Relaxed structures: Pnma SrHfO3(010) on Pm-3m SrTiO3(110)

2 cells of SrHfO3(010) on 3 of SrTiO3(110), with [001] along [1-10]; the film is strained by +1.3% and −4.2% in the plane and +1.2% along its normal. The learned potential PET-MAD placed the film on the substrate, for up to three pairs of terminations. DFT then relaxed up to 6 Å on each side of the interface, with the rest of the substrate held and the rest of the film rigid, and the same atoms of each slab alone.

The interface (20 Hf, 123 O, 41 Sr and 21 Ti atoms), relaxed in r2SCAN+rVV10:
205
Lattice="0 5.5182 0 -11.7059 0 0 0 0 53.76" pbc="T T F"
O -9.752 4.438 7.335
O -5.85 4.438 7.335
O -1.948 4.438 7.335
O -11.704 2.602 8.241
O -7.802 2.602 8.241
O -3.9 2.602 8.241
Sr -11.704 0.075 8.417
Sr -7.802 0.075 8.417
Sr -3.901 0.075 8.417
Ti -9.754 3.034 8.364
Ti -5.852 3.034 8.364
Ti -1.95 3.034 8.364
O -9.754 1.203 9.654
O -5.852 1.203 9.654
O -1.95 1.203 9.654
O -9.755 3.964 9.914
O -5.854 3.964 9.914
O -1.952 3.964 9.914
Ti -9.753 0.065 11.141
Ti -5.851 0.065 11.141
Ti -1.949 0.065 11.141
O -7.804 5.502 11.149
O -3.902 5.502 11.149
O 0 5.502 11.149
Sr -11.705 2.793 11.187
Sr -7.803 2.793 11.187
Sr -3.901 2.793 11.187
O -9.755 1.38 12.534
O -5.853 1.38 12.534
O -1.951 1.38 12.534
O -9.755 4.139 12.534
O -5.853 4.139 12.534
O -1.951 4.139 12.534
Sr -7.804 0 13.913
Sr -3.902 0 13.913
Sr 0 0 13.913
Ti -9.755 2.759 13.913
O -7.804 2.759 13.913
Ti -5.853 2.759 13.913
O -3.902 2.759 13.913
Ti -1.951 2.759 13.913
O 0 2.759 13.913
O -9.755 1.38 15.293
O -5.853 1.38 15.293
O -1.951 1.38 15.293
O -9.755 4.139 15.293
O -5.853 4.139 15.293
O -1.951 4.139 15.293
Ti -9.755 0 16.672
O -7.804 0 16.672
Ti -5.853 0 16.672
O -3.902 0 16.672
Ti -1.951 0 16.672
O 0 0 16.672
Sr -7.804 2.759 16.672
Sr -3.902 2.759 16.672
Sr 0 2.759 16.672
O -9.755 1.38 18.052
O -5.853 1.38 18.052
O -1.951 1.38 18.052
O -9.755 4.139 18.052
O -5.853 4.139 18.052
O -1.951 4.139 18.052
Sr -7.804 0 19.431
Sr -3.902 0 19.431
Sr 0 0 19.431
Ti -9.755 2.759 19.431
O -7.804 2.759 19.431
Ti -5.853 2.759 19.431
O -3.902 2.759 19.431
Ti -1.951 2.759 19.431
O 0 2.759 19.431
O -5.798 4.166 20.749
O -1.971 4.205 20.747
O -9.767 1.408 20.839
O -9.788 4.144 20.776
O -5.825 1.425 20.907
O -1.971 1.446 20.895
O -7.79 5.476 22.003
Ti -1.925 0.015 22.126
Sr -11.545 2.745 22.14
Sr -7.89 2.701 22.148
Sr -3.965 2.813 22.074
O -11.697 0.005 22.208
Ti -5.904 0.032 22.229
Ti -9.665 5.454 22.302
O -3.929 5.488 22.259
O -6.032 3.88 23.399
O -1.913 3.997 23.41
O -9.631 4.014 23.506
O -1.939 1.059 23.747
O -9.55 1.235 23.711
O -6.059 1.091 23.812
O -3.95 2.526 24.614
O -11.684 2.494 24.713
Ti -1.966 2.72 24.655
Sr -11.704 5.488 24.809
Ti -5.836 2.868 24.862
Sr -3.831 5.517 24.886
Ti -9.878 2.648 25.216
Sr -7.891 5.42 25.374
O -7.66 2.729 25.572
O -5.509 4.281 26.002
O -10.171 4.238 26.12
O -2.023 3.417 26.258
O -9.659 1.475 26.634
O -0.79 0.629 27.405
O -3.768 0.848 27.386
O -6.921 0.565 27.664
Hf -2.204 2.131 27.899
Hf -7.996 2.263 27.897
Hf -5.124 4.904 27.946
Hf -11.043 4.776 27.975
O -6.49 3.395 28.416
O -3.624 3.599 28.42
O -0.574 3.378 28.473
O -9.362 3.716 28.51
O -8.251 1.744 29.918
O -2.301 1.744 29.938
O -11.049 5.376 29.937
Sr -4.945 2.238 29.986
Sr -2.067 4.827 29.957
Sr -7.832 4.879 29.994
O -5.217 5.339 29.973
Sr -10.781 2.251 30.06
O -6.39 3.314 31.718
O -0.548 3.342 31.721
O -3.463 3.772 31.736
O -9.315 3.785 31.757
Hf -8.076 2.164 32.003
Hf -2.222 2.157 32.01
Hf -11 4.944 32.017
Hf -5.148 4.934 32.019
O -6.847 0.552 32.308
O -0.98 0.562 32.317
O -9.772 1.037 32.331
O -3.91 1.023 32.327
Sr -11.215 2.114 34.068
Sr -5.362 2.114 34.068
O -7.963 2.52 34.069
O -2.11 2.52 34.069
O -10.917 4.581 34.069
O -5.064 4.581 34.069
Sr -8.288 4.979 34.068
Sr -2.435 4.979 34.068
O -9.78 1.028 35.838
O -3.927 1.028 35.838
O -6.857 0.542 35.852
O -1.004 0.542 35.852
Hf -8.084 2.165 36.129
Hf -2.231 2.165 36.129
Hf -11.009 4.924 36.129
Hf -5.156 4.924 36.129
O -6.388 3.303 36.422
O -0.535 3.303 36.422
O -9.31 3.788 36.407
O -3.457 3.788 36.407
O -8.204 1.811 38.191
O -2.351 1.811 38.191
Sr -10.804 2.216 38.191
Sr -4.951 2.216 38.191
Sr -7.878 4.87 38.19
Sr -2.025 4.87 38.19
O -11.1 5.266 38.191
O -5.247 5.266 38.191
O -6.386 3.303 39.961
O -0.533 3.303 39.961
O -9.308 3.789 39.975
O -3.455 3.789 39.975
Hf -8.082 2.166 40.252
Hf -2.229 2.166 40.252
Hf -11.009 4.924 40.251
Hf -5.156 4.924 40.251
O -6.856 0.542 40.531
O -1.003 0.542 40.531
O -9.778 1.026 40.545
O -3.925 1.026 40.545
Sr -11.229 2.117 42.299
Sr -5.377 2.117 42.299
O -7.965 2.497 42.304
O -2.112 2.497 42.304
O -10.901 4.59 42.304
O -5.048 4.59 42.304
Sr -8.303 4.97 42.295
Sr -2.45 4.97 42.295
O -6.918 0.477 44.135
O -1.065 0.477 44.135
O -9.845 1.093 44.133
O -3.992 1.093 44.133
Hf -8.069 2.173 44.406
Hf -2.216 2.173 44.406
Hf -10.995 4.914 44.406
Hf -5.142 4.914 44.406
O -6.314 3.229 44.63
O -0.461 3.229 44.63
O -9.241 3.857 44.623
O -3.388 3.857 44.623
Sr -10.738 2.117 46.321
Sr -4.885 2.117 46.321
Sr -7.811 4.968 46.316
Sr -1.958 4.968 46.316
O -8.241 1.871 46.425
O -2.388 1.871 46.425
O -11.165 5.215 46.426
O -5.312 5.215 46.426

The strained slab of Pnma SrHfO3(010) alone (20 Hf, 60 O and 20 Sr atoms), relaxed in r2SCAN+rVV10:
100
Lattice="0 5.5182 0 -11.7059 0 0 0 0 32" pbc="T T F"
O -6.76 0.604 6.625
O -0.907 0.604 6.625
O -9.686 0.966 6.613
O -3.834 0.967 6.613
Hf -8.033 2.099 6.942
Hf -2.181 2.099 6.942
Hf -10.958 4.99 6.941
Hf -5.105 4.99 6.941
O -6.475 3.422 7.153
O -0.623 3.422 7.153
O -9.401 3.668 7.155
O -3.549 3.668 7.155
Sr -10.81 2.252 8.803
Sr -4.957 2.252 8.803
Sr -7.882 4.837 8.806
Sr -2.029 4.837 8.806
O -8.135 1.805 8.898
O -2.282 1.805 8.898
O -11.053 5.285 8.898
O -5.2 5.285 8.898
O -6.355 3.299 10.652
O -0.502 3.299 10.652
O -9.281 3.79 10.664
O -3.428 3.79 10.664
Hf -8.063 2.167 10.967
Hf -2.21 2.167 10.967
Hf -10.991 4.921 10.966
Hf -5.138 4.921 10.966
O -6.828 0.543 11.25
O -0.975 0.543 11.25
O -9.752 1.025 11.259
O -3.899 1.025 11.259
Sr -11.195 2.11 13.01
Sr -5.342 2.11 13.01
O -7.943 2.516 13.01
O -2.09 2.516 13.01
O -10.897 4.577 13.01
O -5.044 4.577 13.01
Sr -8.268 4.975 13.009
Sr -2.415 4.975 13.009
O -6.837 0.538 14.794
O -0.984 0.538 14.794
O -9.76 1.024 14.78
O -3.907 1.024 14.78
Hf -8.064 2.161 15.071
Hf -2.211 2.161 15.071
Hf -10.989 4.92 15.07
Hf -5.136 4.92 15.07
O -9.29 3.784 15.348
O -3.437 3.784 15.348
O -6.368 3.299 15.364
O -0.515 3.299 15.364
O -8.184 1.807 17.133
O -2.331 1.807 17.133
Sr -10.784 2.212 17.132
Sr -4.931 2.212 17.132
Sr -7.858 4.866 17.132
Sr -2.005 4.866 17.132
O -11.08 5.262 17.132
O -5.227 5.262 17.132
O -6.366 3.299 18.902
O -0.513 3.299 18.902
O -9.288 3.786 18.917
O -3.435 3.786 18.917
Hf -8.062 2.162 19.193
Hf -2.209 2.162 19.193
Hf -10.989 4.92 19.192
Hf -5.136 4.92 19.192
O -6.836 0.538 19.472
O -0.983 0.538 19.472
O -9.758 1.022 19.486
O -3.905 1.022 19.486
Sr -11.209 2.113 21.24
Sr -5.356 2.113 21.24
O -7.945 2.493 21.246
O -2.092 2.493 21.246
O -10.881 4.586 21.246
O -5.028 4.586 21.246
Sr -8.283 4.966 21.236
Sr -2.43 4.966 21.236
O -6.898 0.472 23.076
O -1.045 0.472 23.076
O -9.825 1.089 23.075
O -3.972 1.089 23.075
Hf -8.048 2.169 23.347
Hf -2.195 2.169 23.347
Hf -10.975 4.91 23.347
Hf -5.122 4.91 23.347
O -6.294 3.225 23.571
O -0.441 3.225 23.571
O -9.22 3.853 23.564
O -3.367 3.853 23.564
Sr -10.718 2.113 25.263
Sr -4.865 2.113 25.263
Sr -7.79 4.964 25.257
Sr -1.937 4.964 25.257
O -8.221 1.867 25.366
O -2.368 1.867 25.366
O -11.145 5.211 25.368
O -5.292 5.211 25.368

The interface (20 Hf, 123 O, 41 Sr and 21 Ti atoms), relaxed in r2SCAN+rVV10:
205
Lattice="0 5.5182 0 -11.7059 0 0 0 0 53.76" pbc="T T F"
O -9.752 4.438 7.263
O -5.85 4.438 7.263
O -1.948 4.438 7.263
O -11.704 2.602 8.168
O -7.802 2.602 8.168
O -3.9 2.602 8.168
Sr -11.704 0.075 8.345
Sr -7.802 0.075 8.345
Sr -3.901 0.075 8.345
Ti -9.754 3.034 8.291
Ti -5.852 3.034 8.291
Ti -1.95 3.034 8.291
O -9.754 1.203 9.581
O -5.852 1.203 9.581
O -1.95 1.203 9.581
O -9.755 3.964 9.842
O -5.854 3.964 9.842
O -1.952 3.964 9.842
Ti -9.753 0.065 11.069
Ti -5.851 0.065 11.069
Ti -1.949 0.065 11.069
Sr -11.705 2.793 11.115
Sr -7.803 2.793 11.115
Sr -3.901 2.793 11.115
O -7.804 5.502 11.077
O -3.902 5.502 11.077
O 0 5.502 11.077
O -9.755 1.38 12.461
O -5.853 1.38 12.461
O -1.951 1.38 12.461
O -9.755 4.139 12.461
O -5.853 4.139 12.461
O -1.951 4.139 12.461
Sr -7.804 0 13.841
Sr -3.902 0 13.841
Sr 0 0 13.841
Ti -9.755 2.759 13.841
O -7.804 2.759 13.841
Ti -5.853 2.759 13.841
O -3.902 2.759 13.841
Ti -1.951 2.759 13.841
O 0 2.759 13.841
O -9.755 1.38 15.221
O -5.853 1.38 15.221
O -1.951 1.38 15.221
O -9.755 4.139 15.221
O -5.853 4.139 15.221
O -1.951 4.139 15.221
Ti -9.755 0 16.6
O -7.804 0 16.6
Ti -5.853 0 16.6
O -3.902 0 16.6
Ti -1.951 0 16.6
O 0 0 16.6
Sr -7.804 2.759 16.6
Sr -3.902 2.759 16.6
Sr 0 2.759 16.6
O -9.755 1.38 17.98
O -5.853 1.38 17.98
O -1.951 1.38 17.98
O -9.755 4.139 17.98
O -5.853 4.139 17.98
O -1.951 4.139 17.98
Sr -7.804 0 19.359
Sr -3.902 0 19.359
Sr 0 0 19.359
Ti -9.755 2.759 19.359
O -7.804 2.759 19.359
Ti -5.853 2.759 19.359
O -3.902 2.759 19.359
Ti -1.951 2.759 19.359
O 0 2.759 19.359
O -9.763 4.154 20.691
O -5.821 4.19 20.662
O -1.977 4.207 20.653
O -9.759 1.419 20.8
O -5.851 1.435 20.814
O -1.95 1.444 20.825
Sr -3.912 2.778 21.967
O -7.806 5.476 22.047
Ti -5.921 0.024 22.072
Ti -1.885 0.018 22.067
Sr -11.557 2.705 22.122
Sr -7.934 2.699 22.109
O -11.701 5.479 22.104
O -3.909 5.503 22.122
Ti -9.739 5.437 22.29
O -5.916 3.9 23.29
O -1.925 3.893 23.265
O -9.733 3.953 23.384
O -1.864 1.044 23.696
O -5.975 1.07 23.682
O -9.721 1.188 23.748
O -3.913 2.413 24.566
Sr -3.908 5.443 24.556
Ti -5.782 2.829 24.707
Ti -2.005 2.804 24.671
Sr -0.047 5.421 25.024
O -0.111 2.563 25.09
Sr -7.717 5.419 25.125
O -7.672 2.541 25.246
Ti -9.739 2.677 25.32
O -2.245 4.003 25.988
O -5.513 4.094 25.979
O -9.769 4.36 25.955
O -9.916 1.873 26.923
Sr -0.721 2.58 27.691
O -7.219 0.133 27.816
O -0.862 0.129 27.8
O -4.178 1.859 27.826
Sr -6.677 2.548 27.759
Sr -3.731 4.967 27.772
Sr -9.715 5.295 28.104
O -8.176 3.554 29.476
O -2.279 3.562 29.453
O -11.102 3.884 29.511
O -5.23 4.016 29.511
Hf -3.973 2.349 29.729
Hf -6.886 5.224 29.759
Hf -1.043 5.197 29.758
O -11.373 1.202 30.124
Hf -9.776 2.47 30.053
O -8.61 0.821 30.21
O -2.701 0.788 30.163
O -5.675 1.269 30.192
Sr -6.989 2.391 31.929
Sr -1.321 2.363 31.869
O -3.868 2.764 31.903
O -9.676 2.857 31.943
O -6.817 4.837 31.904
O -0.896 4.829 31.895
Sr -4.197 5.225 31.893
Sr -10.059 5.282 31.982
O -8.585 0.81 33.69
O -2.732 0.81 33.69
O -11.508 1.295 33.676
O -5.655 1.295 33.676
Hf -9.812 2.433 33.967
Hf -3.959 2.433 33.967
Hf -6.884 5.191 33.966
Hf -1.031 5.191 33.966
O -11.038 4.056 34.244
O -5.185 4.056 34.244
O -8.116 3.571 34.26
O -2.263 3.571 34.26
O -6.975 0.016 36.028
O -1.122 0.016 36.028
O -9.932 2.079 36.029
O -4.08 2.079 36.029
Sr -6.679 2.483 36.028
Sr -0.826 2.483 36.028
Sr -9.606 5.138 36.028
Sr -3.753 5.138 36.028
O -8.115 3.571 37.798
O -2.262 3.571 37.798
O -11.036 4.057 37.813
O -5.183 4.057 37.813
Hf -9.811 2.433 38.089
Hf -3.958 2.433 38.089
Hf -6.885 5.192 38.088
Hf -1.032 5.192 38.088
O -8.584 0.81 38.368
O -2.731 0.81 38.368
O -11.506 1.294 38.382
O -5.653 1.294 38.382
Sr -10.017 5.247 40.15
Sr -4.164 5.247 40.15
Sr -7.091 2.382 40.15
Sr -1.238 2.382 40.15
O -9.692 2.788 40.151
O -3.839 2.788 40.151
O -6.793 4.848 40.15
O -0.94 4.848 40.15
O -8.585 0.81 41.934
O -2.732 0.81 41.934
O -11.508 1.295 41.92
O -5.655 1.295 41.92
Hf -9.816 2.439 42.2
Hf -3.963 2.439 42.2
Hf -6.891 5.188 42.2
Hf -1.038 5.188 42.2
O -8.101 3.56 42.506
O -2.248 3.56 42.506
O -11.029 4.066 42.495
O -5.176 4.066 42.495
O -6.957 0.024 44.265
O -1.104 0.024 44.265
O -9.894 2.088 44.265
O -4.041 2.088 44.265
Sr -6.705 2.516 44.367
Sr -0.852 2.516 44.367
Sr -9.63 5.11 44.363
Sr -3.777 5.11 44.363
O -8.212 3.676 46.02
O -2.359 3.676 46.02
O -11.136 3.958 46.024
O -5.284 3.958 46.024
Hf -9.785 2.37 46.227
Hf -3.932 2.37 46.227
Hf -6.857 5.26 46.226
Hf -1.004 5.26 46.226
O -8.53 0.856 46.521
O -2.677 0.856 46.521
O -11.459 1.259 46.525
O -5.606 1.259 46.525

The strained slab of Pnma SrHfO3(010) alone (20 Hf, 60 O and 20 Sr atoms), relaxed in r2SCAN+rVV10:
100
Lattice="0 5.5182 0 -11.7059 0 0 0 0 32" pbc="T T F"
O -7.071 0.07 6.632
O -1.218 0.07 6.632
O -9.998 2.263 6.632
O -4.144 2.263 6.632
Sr -6.653 2.499 6.752
Sr -0.801 2.499 6.752
Sr -9.58 5.351 6.752
Sr -3.727 5.351 6.752
O -8.078 3.61 8.437
O -2.225 3.61 8.438
O -11.004 4.241 8.441
O -5.152 4.241 8.441
Hf -9.834 2.556 8.657
Hf -3.981 2.556 8.657
Hf -6.908 5.295 8.657
Hf -1.055 5.295 8.657
O -8.684 0.859 8.918
O -2.832 0.858 8.918
O -11.611 1.474 8.92
O -5.758 1.474 8.92
O -9.744 2.875 10.748
O -3.891 2.875 10.748
O -6.826 4.975 10.748
O -0.973 4.975 10.748
Sr -7.147 2.496 10.764
Sr -1.294 2.496 10.764
Sr -10.073 5.355 10.766
Sr -4.22 5.355 10.766
O -8.625 0.923 12.531
O -2.772 0.923 12.531
O -11.548 1.409 12.517
O -5.695 1.409 12.517
Hf -9.852 2.546 12.808
Hf -3.999 2.546 12.808
Hf -6.924 5.305 12.808
Hf -1.071 5.305 12.808
O -8.156 3.685 13.101
O -2.303 3.685 13.101
O -11.078 4.17 13.086
O -5.225 4.17 13.086
O -7.015 0.129 14.87
O -1.162 0.129 14.87
O -9.972 2.193 14.87
O -4.119 2.193 14.87
Sr -6.719 2.597 14.87
Sr -0.866 2.597 14.87
Sr -9.646 5.251 14.869
Sr -3.792 5.251 14.869
O -8.154 3.685 16.639
O -2.301 3.685 16.639
O -11.076 4.171 16.654
O -5.223 4.171 16.654
Hf -9.85 2.547 16.93
Hf -3.997 2.547 16.93
Hf -6.924 5.306 16.93
Hf -1.071 5.306 16.93
O -8.624 0.923 17.209
O -2.771 0.923 17.209
O -11.546 1.408 17.224
O -5.693 1.408 17.224
Sr -7.13 2.495 18.992
Sr -1.277 2.495 18.992
O -9.731 2.901 18.992
O -3.878 2.901 18.992
O -6.832 4.962 18.992
O -0.979 4.962 18.992
Sr -10.056 5.36 18.991
Sr -4.203 5.36 18.991
O -8.625 0.923 20.776
O -2.772 0.923 20.776
O -11.548 1.409 20.761
O -5.695 1.409 20.761
Hf -9.856 2.553 21.042
Hf -4.003 2.553 21.042
Hf -6.93 5.302 21.042
Hf -1.077 5.302 21.042
O -8.141 3.673 21.348
O -2.288 3.673 21.348
O -11.069 4.179 21.337
O -5.216 4.179 21.337
O -6.997 0.137 23.106
O -1.144 0.137 23.106
O -9.934 2.201 23.106
O -4.081 2.201 23.106
Sr -6.744 2.629 23.209
Sr -0.891 2.629 23.209
Sr -9.67 5.224 23.204
Sr -3.817 5.224 23.204
O -8.252 3.79 24.862
O -2.399 3.79 24.862
O -11.176 4.072 24.865
O -5.323 4.072 24.865
Hf -9.825 2.484 25.068
Hf -3.972 2.484 25.068
Hf -6.897 5.373 25.067
Hf -1.044 5.373 25.067
O -8.57 0.97 25.363
O -2.717 0.97 25.363
O -11.499 1.373 25.367
O -5.646 1.373 25.367
